Relaxed surfaces of SnGeO4 (P-421m)

Miller indices refer to the conventional cell with roughly a = 4.6 Å, c = 6.0 Å. A slab's termination, or an adsorbate's site, needn't be the most stable one. Unless it was free, the lattice is the bulk crystal's, which may come from another functional.

A (101) slab (6 Ge, 24 O and 6 Sn atoms), relaxed in r2SCAN:
36
Lattice="4.5845 0 0 0 7.6177 0 0 0 24.6894" pbc="T T F"
O 0.819 6.538 7.061
O 4.026 1.813 7.256
Ge 0.02 0.267 7.781
O 1.487 3.694 7.842
Sn 2.041 5.465 8.313
O 3.126 7.197 8.556
Sn 0.001 2.877 8.915
O 0.973 1 9.12
O 3.699 4.706 9.326
O 1.317 6.201 10.031
Ge 2.313 0.231 10.174
O 3.171 1.927 10.161
O 0.8 3.637 10.74
Ge 4.533 5.292 10.996
O 3.674 6.99 11.145
O 1.51 0.868 11.719
Sn 2.294 2.757 11.824
O 3.162 4.58 12.077
O 0.869 5.857 12.613
Sn 0.002 0.062 12.865
O 3.803 1.951 12.971
O 1.381 3.448 13.544
Ge 2.241 5.146 13.694
O 3.092 6.8 13.95
O 0.879 0.892 14.529
Ge 0.021 2.588 14.516
O 3.609 4.236 14.658
O 1.407 5.731 15.364
O 3.266 1.82 15.57
Sn 2.294 7.56 15.775
O 0.834 3.24 16.134
Sn 4.333 4.972 16.377
O 3.779 6.743 16.848
Ge 2.312 2.553 16.908
O 1.733 1.006 17.433
O 3.112 3.9 17.628

A (110) slab (8 Ge, 32 O and 8 Sn atoms), relaxed in r2SCAN:
48
Lattice="6.0837 0 0 0 6.4834 0 0 0 26.6063" pbc="T T F"
O 0.877 4.863 7.101
O 3.667 4.863 7.086
Ge 2.296 4.863 8.211
Sn 5.291 4.863 8.196
O 2.39 0.399 8.298
O 5.202 0.447 8.345
O 2.39 2.842 8.298
O 5.202 2.795 8.345
Sn 0.781 1.621 8.546
Ge 3.767 1.621 8.666
O 0.853 4.863 9.557
O 3.735 4.863 9.683
O 0.853 1.621 10.537
O 3.725 1.621 10.459
Ge 3.769 4.863 11.543
O 2.378 3.548 11.65
Sn 0.804 4.863 11.561
O 2.378 6.177 11.65
O 5.23 3.644 11.681
O 5.23 6.081 11.681
Ge 2.316 1.621 11.785
Sn 5.297 1.621 11.821
O 0.88 1.621 12.978
O 3.691 1.621 13.044
O 0.88 4.863 13.629
O 3.691 4.863 13.563
Ge 2.316 4.863 14.821
Sn 5.297 4.863 14.786
O 5.23 0.403 14.926
O 5.23 2.839 14.926
O 2.378 0.306 14.956
Sn 0.804 1.621 15.046
O 2.378 2.935 14.956
Ge 3.769 1.621 15.063
O 0.853 4.863 16.069
O 3.725 4.863 16.147
O 3.735 1.621 16.924
O 0.853 1.621 17.049
Ge 3.767 4.863 17.94
Sn 0.781 4.863 18.06
O 2.39 3.641 18.308
O 5.202 3.688 18.261
O 5.202 6.037 18.261
O 2.39 6.084 18.308
Ge 2.296 1.621 18.396
Sn 5.291 1.621 18.41
O 0.877 1.621 19.505
O 3.667 1.621 19.52

A (301) slab (14 Ge, 56 O and 14 Sn atoms), relaxed in r2SCAN:
84
Lattice="4.5845 0 0 0 18.818 0 0 0 26.0211" pbc="T T F"
O 2.777 1.581 7.144
O 1.289 17.019 7.732
O 3.064 4.216 7.868
Sn 2.152 18.706 7.909
O 4.105 14.852 8.127
Ge 2.415 2.694 8.543
O 2.837 7.388 8.486
O 0.962 12.102 8.907
O 1.159 1.18 9.018
Sn 2.341 5.595 9.13
O 3.678 18.253 9.111
Ge 0.133 13.574 9.153
O 3.142 9.973 9.268
Sn 0.087 16.419 9.284
O 1.294 3.829 9.527
O 3.571 2.18 9.851
Ge 2.438 8.441 9.874
O 1.13 14.772 10.074
O 3.283 13.205 10.164
O 1.232 6.845 10.34
Sn 2.249 11.395 10.333
Ge 0.003 0.604 10.379
O 3.665 5.254 10.622
O 0.945 17.799 10.631
O 3.293 15.973 10.81
O 1.334 9.609 10.882
Sn 0.01 3.476 11.066
O 3.606 7.984 11.207
Ge 2.388 14.345 11.39
O 0.945 1.725 11.564
O 3.266 0.315 11.674
Ge 0.018 6.459 11.748
O 1.376 12.748 11.753
O 3.683 11.168 11.91
Sn 2.379 17.342 12.041
O 0.877 4.857 12.254
O 3.16 3.038 12.446
Sn 4.576 9.367 12.354
O 1.563 15.55 12.577
O 3.722 13.969 12.666
O 0.94 7.619 12.904
Ge 2.312 1.443 12.96
O 3.232 6.173 13.117
Ge 0.019 12.349 13.061
O 3.855 17.06 13.444
O 1.43 18.641 13.355
O 0.868 10.754 13.576
Sn 2.283 4.425 13.667
O 3.17 8.935 13.767
Sn 0.086 15.268 13.98
O 1.39 2.624 14.111
O 3.668 1.044 14.268
Ge 2.31 7.333 14.273
O 0.974 13.477 14.347
O 3.237 12.067 14.457
Ge 0.096 18.265 14.631
O 1.314 5.809 14.814
Sn 2.302 10.316 14.955
O 3.626 4.183 15.139
O 1.001 16.637 15.211
O 1.373 8.539 15.399
O 3.237 14.811 15.39
Ge 2.295 13.188 15.642
Sn 4.542 2.397 15.688
O 3.524 6.947 15.681
O 0.99 0.588 15.857
O 3.422 17.838 15.947
Ge 0.146 5.351 16.147
O 1.278 11.612 16.171
O 3.586 9.963 16.494
Sn 2.379 16.191 16.737
O 0.85 3.82 16.753
Ge 2.425 0.218 16.868
Sn 0.049 8.197 16.891
O 1.386 14.357 16.91
O 3.451 12.612 17.003
O 3.254 1.69 17.114
O 0.544 6.404 17.535
Ge 0.123 11.098 17.479
O 1.813 17.758 17.895
Sn 4.444 13.904 18.113
O 0.772 9.576 18.153
O 3.581 15.591 18.289
O 0.485 12.212 18.877

A (201) slab (10 Ge, 40 O and 10 Sn atoms), relaxed in r2SCAN:
60
Lattice="4.5845 0 0 0 13.0024 0 0 0 25.0494" pbc="T T F"
O 2.775 1.003 7.098
O 1.272 10.596 7.346
O 4.073 8.432 7.515
Sn 2.138 12.255 7.683
O 0.938 5.624 8.01
O 3.104 3.521 8.123
Ge 0.108 7.062 8.403
Ge 2.418 1.964 8.611
Sn 0.063 9.867 8.831
O 3.661 11.697 8.846
O 1.16 0.424 8.932
Sn 2.221 4.806 9.378
O 3.263 6.594 9.381
O 1.108 8.151 9.444
O 1.317 2.984 9.742
O 3.568 1.327 9.866
Ge 4.578 12.737 10.232
O 3.271 9.262 10.306
O 0.922 11.093 10.317
Ge 2.363 7.598 10.72
O 3.665 4.379 10.903
O 1.35 5.974 10.919
Sn 4.555 2.546 11.18
O 0.918 0.737 11.527
O 3.245 12.313 11.487
Sn 2.357 10.498 11.666
O 3.694 7.081 11.946
O 1.536 8.665 12.016
Ge 4.571 5.429 12.189
O 3.138 1.942 12.519
O 0.845 3.786 12.53
Ge 2.279 0.3 12.861
O 3.828 10.066 13.033
O 1.402 11.649 13.103
Sn 0.065 8.233 13.383
O 3.21 4.991 13.522
O 0.953 6.418 13.562
Sn 2.263 3.183 13.869
O 1.373 1.35 14.146
O 3.642 12.757 14.131
Ge 0.071 11.133 14.329
O 3.214 7.638 14.732
O 0.979 9.469 14.744
Ge 2.286 5.994 14.817
O 1.276 4.402 15.184
O 3.609 2.744 15.307
O 3.4 10.58 15.606
Sn 4.513 0.923 15.672
O 0.971 12.136 15.668
O 3.452 5.304 16.118
O 1.369 7.034 16.203
Sn 2.355 8.864 16.218
Ge 0.126 3.764 16.438
Ge 2.4 11.669 16.646
O 0.812 2.208 16.927
O 3.23 0.105 17.04
Sn 4.43 6.476 17.366
O 1.781 10.299 17.534
O 3.564 8.135 17.704
O 0.483 4.726 17.951

A (100) slab (6 Ge, 24 O and 6 Sn atoms), relaxed in r2SCAN:
36
Lattice="4.5845 0 0 0 6.0837 0 0 0 27.5805" pbc="T T F"
O 2.866 2.464 7.008
O 3.081 5.23 7.124
Sn 2.373 0.805 8.001
Ge 2.448 3.825 8.099
O 1.348 5.232 8.821
O 1.271 2.356 8.911
O 3.701 0.866 9.525
O 3.651 3.71 9.476
Ge 0.047 2.308 10.344
Sn 0.038 5.295 10.353
O 0.892 0.858 11.209
O 0.971 3.706 11.246
O 3.26 2.379 11.734
O 3.192 5.219 11.795
Sn 2.335 0.799 12.644
Ge 2.331 3.759 12.642
O 1.469 5.219 13.489
O 1.403 2.378 13.554
O 3.695 3.705 14.027
O 3.761 0.864 14.092
Ge 0.038 2.325 14.939
Sn 0.042 5.284 14.936
O 0.9 0.865 15.785
O 0.968 3.705 15.847
O 3.263 2.378 16.335
O 3.185 5.226 16.371
Sn 2.33 0.789 17.228
Ge 2.339 3.776 17.236
O 1.359 2.374 18.105
O 1.408 5.217 18.055
O 3.563 3.728 18.669
O 3.64 0.852 18.76
Ge 0.156 2.258 19.481
Sn 0.081 5.278 19.579
O 0.789 0.854 20.456
O 0.574 3.619 20.573

A (001) slab (4 Ge, 16 O and 4 Sn atoms), relaxed in r2SCAN:
24
Lattice="4.5845 0 0 0 4.5845 0 0 0 25.1197" pbc="T T F"
O 3.385 1.092 7.039
O 1.2 3.492 7.039
Ge 0 2.292 7.484
Sn 2.292 0 8.508
O 0.894 1.398 8.763
O 3.69 3.186 8.763
O 3.146 0.854 10.308
O 1.438 3.731 10.308
Sn 0 2.292 10.428
Ge 2.292 0 11.748
O 0.932 1.36 11.942
O 3.653 3.224 11.942
O 3.224 0.932 13.178
O 1.36 3.653 13.178
Ge 0 2.292 13.371
Sn 2.292 0 14.692
O 0.854 1.438 14.811
O 3.731 3.146 14.811
O 3.186 0.894 16.357
O 1.398 3.69 16.357
Sn 0 2.292 16.611
Ge 2.292 0 17.636
O 1.092 1.2 18.08
O 3.492 3.385 18.08

A (211) slab (12 Ge, 48 O and 12 Sn atoms), relaxed in r2SCAN with the first 29 atoms held:
72
Lattice="7.6177 0 0 -2.0996 8.6393 0 0 0 26.3328" pbc="T T F"
O -1.346 7.429 11.026
Ge 4.382 4.499 11.241
O 3.832 6.315 11.189
O 5.034 2.722 11.345
O 2.406 1.624 11.421
Ge 4.615 8 11.754
O 6.063 4.787 12.069
O 1.204 5.766 12.143
Sn 6.876 2.907 12.238
O -0.034 0.99 12.353
O 2.934 8.62 12.374
Sn -0.638 6.489 12.699
O 3.513 4.326 12.969
O 1.073 3.211 13.132
Ge 1.623 1.396 13.184
O 0.175 8.258 13.288
O 5.165 7.16 13.364
Ge 1.856 4.896 13.697
O 3.304 1.684 14.012
O 6.063 2.663 14.086
Sn 2.017 8.443 14.181
O 0.175 5.516 14.317
O 2.725 6.526 14.296
Sn 4.221 3.386 14.642
O 0.754 1.223 14.912
O 5.932 0.108 15.075
Ge 4.382 6.932 15.127
O 5.034 5.155 15.231
O 2.406 4.057 15.307
O 5.855 4.864 7.158
O 6.285 2.136 7.719
O 1.313 3.36 8.195
Ge 4.74 5.673 8.224
O 3.098 6.168 8.348
O 5.613 7.316 8.316
Sn 7.05 0.614 8.528
Sn -0.582 3.891 8.537
O 1.325 0.651 9.057
O 3.558 1.945 9.125
O 0.185 5.85 9.199
Ge -0.447 7.544 9.471
O 5.281 4.681 9.605
Ge 1.974 2.565 9.685
O 1.254 7.858 10.08
O 6.064 0.188 10.178
Sn 2.056 5.996 10.151
O 0.108 2.929 10.322
O 2.735 4.136 10.428
Sn 4.189 0.996 10.743
Ge 6.732 1.778 15.584
O -1.585 7.224 15.949
O 1.151 8.122 15.968
O 5.053 2.463 16.276
O -0.043 3.398 16.346
Sn -0.829 5.333 16.275
Sn 1.488 0.231 16.654
O 3.472 6.82 16.782
Ge 1.689 3.824 16.935
O 1.01 5.509 17.138
O 7.237 0.974 17.223
O 2.241 2.078 17.291
Ge 1.684 7.284 17.669
O 5.795 5.05 18.037
O 4.565 0.374 18.07
Sn 4.177 2.413 18.071
O 3.173 4.15 18.096
O 0.058 7.821 18.199
Sn 4.228 6.097 18.489
Ge 6.237 0.59 18.689
O 2.437 6.577 19.147
O 5.75 2.183 19.316
O 4.924 7.861 19.34
